Relaxed crystal structures

LiNi2Si2 (I4/mmm), relaxed in PBEsol:
{"group": "I4/mmm", "cell": {"a": 3.649, "c": 9.944}, "sites": [["Li", "2a", 0, 0, 0], ["Ni", "4d", 0, 0.5, 0.25], ["Si", "4e", 0, 0, 0.3838]]}

MgCu2Si2 (I4/mmm), relaxed in PBEsol:
{"group": "I4/mmm", "cell": {"a": 3.841, "c": 10.005}, "sites": [["Mg", "2a", 0, 0, 0], ["Cu", "4d", 0, 0.5, 0.25], ["Si", "4e", 0, 0, 0.3856]]}

MgCu2Si2 (I4/mmm), relaxed in r2SCAN:
{"group": "I4/mmm", "cell": {"a": 3.847, "c": 10.055}, "sites": [["Mg", "2a", 0, 0, 0], ["Cu", "4d", 0, 0.5, 0.25], ["Si", "4e", 0, 0, 0.3863]]}

ZrTiSi (I4/mmm), relaxed in PBEsol:
{"group": "I4/mmm", "cell": {"a": 3.734, "c": 14.677}, "sites": [["Zr", "4e", 0, 0, 0.321], ["Ti", "4c", 0, 0.5, 0], ["Si", "4e", 0, 0, 0.1306]]}

HfNbSi (I4/mmm), relaxed in r2SCAN:
{"group": "I4/mmm", "cell": {"a": 3.81, "c": 14.641}, "sites": [["Hf", "4e", 0, 0, 0.3219], ["Nb", "4c", 0, 0.5, 0], ["Si", "4e", 0, 0, 0.1349]]}

ScNbSi (I4/mmm), relaxed in r2SCAN:
{"group": "I4/mmm", "cell": {"a": 3.867, "c": 14.826}, "sites": [["Sc", "4e", 0, 0, 0.3237], ["Nb", "4c", 0, 0.5, 0], ["Si", "4e", 0, 0, 0.1319]]}

HfTaSi (P-62m), relaxed in r2SCAN:
{"group": "P-62m", "cell": {"a": 7.014, "c": 3.697}, "sites": [["Hf", "3g", 0.5962, 0, 0.5], ["Ta", "3f", 0.2529, 0, 0], ["Si", "2c", "1/3", "2/3", 0], ["Si", "1b", 0, 0, 0.5]]}
